Relaxed structures: P63/mmc BN(0001) on I4122 CdAs2(100)

13 cells of BN(0001) on 2 of CdAs2(100), with [2-750] along [01-1]; the film is strained by +4.2% and +2.4% in the plane and +0.4% along its normal. The learned potential PET-MAD placed the film on the substrate, for up to three pairs of terminations. DFT then relaxed up to 6 Å on each side of the interface, with the rest of the substrate held and the rest of the film rigid, and the same atoms of each slab alone.

The interface (48 As, 78 B, 24 Cd and 78 N atoms), relaxed in r2SCAN+rVV10:
228
Lattice="4.7008 7.9968 0 -4.7008 7.9968 0 0 0 57.6" pbc="T T F"
Cd 0.081 0.507 7.15
Cd 0.081 8.504 7.15
As -2.71 10.205 7.239
As 1.991 10.205 7.239
As 0.592 3.607 8.677
As 0.592 11.603 8.677
As -1.85 8.545 8.85
As 2.851 8.545 8.85
As -0.537 2.097 10.247
As -0.538 10.094 10.247
Cd 2.3 4.062 10.665
Cd 2.3 12.059 10.665
Cd -3.612 8.087 10.928
Cd 1.089 8.087 10.928
As -0.594 5.995 11.289
As -0.594 13.991 11.289
As 0.588 4.482 12.787
As -1.763 7.513 12.787
As 2.938 7.513 12.787
As 0.588 12.479 12.787
As -2.938 5.998 14.303
As 1.763 5.998 14.303
Cd 0 0 14.787
Cd -1.175 3.998 14.787
Cd 0 7.997 14.787
Cd -1.175 11.995 14.787
As -2.938 9.996 15.271
As 1.763 9.996 15.271
As 0.588 3.514 16.786
As -1.763 8.481 16.786
As 2.938 8.481 16.786
As 0.588 11.511 16.786
As -0.588 1.999 18.301
As -0.588 9.996 18.301
Cd -2.35 3.998 18.785
Cd 2.35 3.998 18.785
Cd -3.526 7.997 18.785
Cd 1.175 7.997 18.785
As -0.588 5.998 19.269
As -0.588 13.994 19.269
As 0.588 4.482 20.784
As -1.763 7.513 20.784
As 2.938 7.513 20.784
As 0.588 12.479 20.784
As -2.938 5.998 22.299
As 1.763 5.998 22.299
Cd 0 0 22.783
Cd -1.175 3.998 22.783
Cd 0 7.997 22.783
Cd -1.175 11.995 22.783
As -2.938 9.996 23.267
As 1.763 9.996 23.267
As 0.588 3.514 24.783
As -1.763 8.481 24.783
As 2.938 8.481 24.783
As 0.588 11.511 24.783
As -0.584 1.998 26.296
As -0.584 9.995 26.298
Cd -2.265 4.107 26.61
Cd -2.271 12.098 26.618
Cd -3.473 8.067 26.913
Cd 1.233 8.069 26.917
As -0.631 6.083 27.316
As -0.63 14.073 27.317
As 0.683 4.529 28.736
As 0.702 12.521 28.733
As -1.746 7.63 28.885
As 2.969 7.636 28.881
As -3.174 6.237 30.304
As 1.542 6.238 30.298
Cd -1.178 4.658 30.518
Cd -1.187 12.626 30.468
B 0.057 2.02 33.618
N -1.389 2.43 33.614
N 1.144 3.046 33.622
B -1.755 3.865 33.633
N -0.663 4.89 33.626
B 1.501 6.944 33.649
B 4.032 7.559 33.634
N 2.589 7.966 33.635
B -2.839 8.173 33.638
N -4.283 8.582 33.628
B -0.306 8.787 33.626
N -1.751 9.196 33.625
B 2.224 9.4 33.618
N 0.781 9.811 33.621
B -2.115 10.629 33.621
B 0.424 11.247 33.628
N -1.025 11.656 33.614
N 1.505 12.273 33.642
B 1.143 13.714 33.646
B 0.788 4.484 33.652
N 1.868 5.506 33.694
B -1.03 6.335 33.653
N -2.471 6.738 33.67
N 0.056 7.352 33.654
B -1.391 13.099 33.657
N -0.304 14.117 33.651
N 0.065 2.036 36.925
B -1.38 2.444 36.924
B 1.151 3.058 36.926
N -1.742 3.882 36.925
N 0.788 4.496 36.927
B -0.656 4.904 36.926
B 1.874 5.519 36.924
N -1.02 6.341 36.928
B -2.464 6.75 36.926
N 1.512 6.957 36.929
B 0.067 7.365 36.925
N 4.043 7.572 36.927
B 2.598 7.98 36.925
N -2.828 8.187 36.926
B -4.272 8.595 36.926
N -0.296 8.803 36.926
B -1.741 9.21 36.926
N 2.235 9.418 36.925
B 0.791 9.825 36.925
N -2.105 10.648 36.925
N 0.426 11.263 36.925
B -1.018 11.671 36.926
B 1.514 12.286 36.925
N -1.382 13.108 36.928
N 1.15 13.723 36.928
B -0.294 14.131 36.927
B 0.101 2.006 40.191
N -1.344 2.414 40.191
N 1.187 3.03 40.191
B -1.707 3.852 40.191
B 0.824 4.467 40.191
N -0.621 4.875 40.191
N 1.91 5.49 40.191
B -0.984 6.312 40.191
N -2.429 6.72 40.191
B 1.547 6.927 40.191
N 0.102 7.335 40.191
B 4.078 7.543 40.191
N 2.634 7.951 40.191
B -2.792 8.158 40.191
N -4.237 8.566 40.191
B -0.261 8.773 40.191
N -1.706 9.181 40.191
B 2.27 9.388 40.191
N 0.826 9.796 40.191
B -2.069 10.618 40.191
B 0.462 11.233 40.191
N -0.982 11.642 40.191
N 1.549 12.257 40.191
B -1.346 13.079 40.191
B 1.186 13.694 40.191
N -0.259 14.102 40.191
N 0.102 2.01 43.44
B -1.343 2.418 43.439
B 1.188 3.033 43.439
N -1.706 3.855 43.44
N 0.825 4.47 43.44
B -0.62 4.878 43.439
B 1.911 5.493 43.439
N -0.983 6.316 43.44
B -2.428 6.724 43.439
N 1.548 6.931 43.44
B 0.103 7.339 43.439
N 4.08 7.546 43.44
B 2.635 7.954 43.439
N -2.791 8.161 43.44
B -4.236 8.569 43.439
N -0.26 8.776 43.44
B -1.705 9.184 43.439
N 2.272 9.391 43.44
B 0.827 9.799 43.439
N -2.068 10.622 43.44
N 0.464 11.237 43.44
B -0.981 11.645 43.439
B 1.55 12.26 43.439
N -1.344 13.082 43.44
N 1.187 13.697 43.44
B -0.258 14.105 43.439
B 0.1 2.004 46.846
N -1.344 2.412 46.845
N 1.187 3.027 46.845
B -1.708 3.85 46.846
B 0.824 4.465 46.846
N -0.621 4.873 46.845
N 1.911 5.488 46.845
B -0.984 6.31 46.846
N -2.429 6.718 46.845
B 1.547 6.925 46.846
N 0.103 7.333 46.845
B 4.078 7.54 46.846
N 2.634 7.948 46.845
B -2.792 8.156 46.846
N -4.237 8.564 46.845
B -0.261 8.771 46.846
N -1.706 9.179 46.845
B 2.27 9.386 46.846
N 0.826 9.794 46.845
B -2.069 10.616 46.846
B 0.462 11.231 46.846
N -0.982 11.639 46.845
N 1.549 12.254 46.845
B -1.346 13.077 46.846
B 1.185 13.692 46.846
N -0.259 14.1 46.845
N 0.088 2.016 50.231
B -1.358 2.424 50.23
B 1.173 3.039 50.23
N -1.72 3.861 50.231
N 0.811 4.476 50.231
B -0.635 4.884 50.23
B 1.897 5.5 50.23
N -0.997 6.322 50.231
B -2.443 6.73 50.23
N 1.534 6.937 50.231
B 0.088 7.345 50.23
N 4.065 7.552 50.231
B 2.62 7.96 50.23
N -2.805 8.167 50.231
B -4.251 8.575 50.23
N -0.274 8.782 50.231
B -1.72 9.19 50.23
N 2.257 9.397 50.231
B 0.812 9.805 50.23
N -2.082 10.628 50.231
N 0.449 11.243 50.231
B -0.996 11.651 50.23
B 1.535 12.266 50.23
N -1.359 13.088 50.231
N 1.172 13.703 50.231
B -0.273 14.111 50.23

The strained slab of P63/mmc BN(0001) alone (78 B and 78 N atoms), relaxed in r2SCAN+rVV10:
156
Lattice="4.7008 7.9968 0 -4.7008 7.9968 0 0 0 30.24" pbc="T T F"
B 0.128 1.996 6.705
N -1.317 2.405 6.703
N 1.214 3.019 6.703
B -1.68 3.842 6.705
B 0.851 4.457 6.705
N -0.594 4.865 6.703
N 1.937 5.48 6.703
B -0.957 6.302 6.705
N -2.402 6.71 6.703
B 1.575 6.917 6.705
N 0.129 7.326 6.703
B 4.106 7.532 6.705
N 2.66 7.941 6.703
B -2.765 8.148 6.705
N -4.21 8.556 6.703
B -0.234 8.763 6.705
N -1.679 9.171 6.703
B 2.298 9.378 6.705
N 0.852 9.786 6.703
B -2.041 10.608 6.705
B 0.49 11.223 6.705
N -0.956 11.632 6.703
N 1.576 12.247 6.703
B -1.318 13.069 6.705
B 1.213 13.684 6.705
N -0.232 14.092 6.703
N 0.112 2.011 10.089
B -1.332 2.419 10.089
B 1.2 3.034 10.089
N -1.696 3.857 10.089
N 0.836 4.472 10.089
B -0.608 4.88 10.089
B 1.923 5.495 10.089
N -0.972 6.317 10.089
B -2.417 6.725 10.089
N 1.559 6.932 10.089
B 0.115 7.34 10.089
N 4.09 7.547 10.089
B 2.646 7.955 10.089
N -2.78 8.163 10.089
B -4.225 8.57 10.089
N -0.249 8.778 10.089
B -1.693 9.185 10.089
N 2.282 9.393 10.089
B 0.838 9.801 10.089
N -2.057 10.623 10.089
N 0.474 11.238 10.089
B -0.97 11.646 10.089
B 1.561 12.261 10.089
N -1.334 13.084 10.089
N 1.197 13.699 10.089
B -0.247 14.107 10.089
B 0.111 2.004 13.496
N -1.334 2.412 13.497
N 1.197 3.027 13.497
B -1.697 3.85 13.496
B 0.834 4.465 13.496
N -0.611 4.873 13.497
N 1.92 5.488 13.497
B -0.974 6.31 13.496
N -2.419 6.718 13.497
B 1.557 6.925 13.496
N 0.112 7.333 13.497
B 4.088 7.54 13.496
N 2.644 7.949 13.497
B -2.782 8.156 13.496
N -4.227 8.564 13.497
B -0.251 8.771 13.496
N -1.696 9.179 13.497
B 2.28 9.386 13.496
N 0.836 9.794 13.497
B -2.059 10.616 13.496
B 0.472 11.231 13.496
N -0.972 11.639 13.497
N 1.559 12.255 13.497
B -1.336 13.077 13.496
B 1.196 13.692 13.496
N -0.249 14.1 13.497
N 0.112 2.008 16.745
B -1.333 2.416 16.745
B 1.198 3.031 16.745
N -1.696 3.853 16.745
N 0.835 4.468 16.745
B -0.61 4.876 16.745
B 1.921 5.491 16.745
N -0.973 6.314 16.745
B -2.418 6.722 16.745
N 1.558 6.929 16.745
B 0.113 7.337 16.745
N 4.09 7.544 16.745
B 2.644 7.952 16.745
N -2.781 8.159 16.745
B -4.226 8.567 16.745
N -0.25 8.774 16.745
B -1.695 9.182 16.745
N 2.282 9.389 16.745
B 0.837 9.797 16.745
N -2.058 10.62 16.745
N 0.474 11.235 16.745
B -0.971 11.643 16.745
B 1.56 12.258 16.745
N -1.334 13.08 16.745
N 1.197 13.695 16.745
B -0.248 14.103 16.745
B 0.11 2.002 20.151
N -1.334 2.41 20.151
N 1.197 3.025 20.151
B -1.698 3.848 20.151
B 0.834 4.463 20.151
N -0.611 4.871 20.151
N 1.921 5.486 20.151
B -0.974 6.308 20.151
N -2.419 6.716 20.151
B 1.557 6.923 20.151
N 0.112 7.331 20.151
B 4.088 7.538 20.151
N 2.644 7.946 20.151
B -2.782 8.153 20.151
N -4.227 8.562 20.151
B -0.251 8.769 20.151
N -1.696 9.177 20.151
B 2.28 9.384 20.151
N 0.836 9.792 20.151
B -2.059 10.614 20.151
B 0.472 11.229 20.151
N -0.972 11.637 20.151
N 1.559 12.252 20.151
B -1.336 13.075 20.151
B 1.195 13.69 20.151
N -0.249 14.098 20.151
N 0.098 2.014 23.537
B -1.348 2.422 23.536
B 1.183 3.037 23.536
N -1.71 3.859 23.537
N 0.821 4.474 23.537
B -0.625 4.882 23.536
B 1.906 5.497 23.536
N -0.987 6.319 23.537
B -2.433 6.728 23.536
N 1.544 6.935 23.537
B 0.099 7.343 23.536
N 4.075 7.55 23.537
B 2.63 7.958 23.536
N -2.795 8.165 23.537
B -4.241 8.573 23.536
N -0.264 8.78 23.537
B -1.71 9.188 23.536
N 2.267 9.395 23.537
B 0.822 9.803 23.536
N -2.072 10.626 23.537
N 0.459 11.241 23.537
B -0.986 11.649 23.536
B 1.545 12.264 23.536
N -1.349 13.086 23.537
N 1.182 13.701 23.537
B -0.263 14.109 23.536
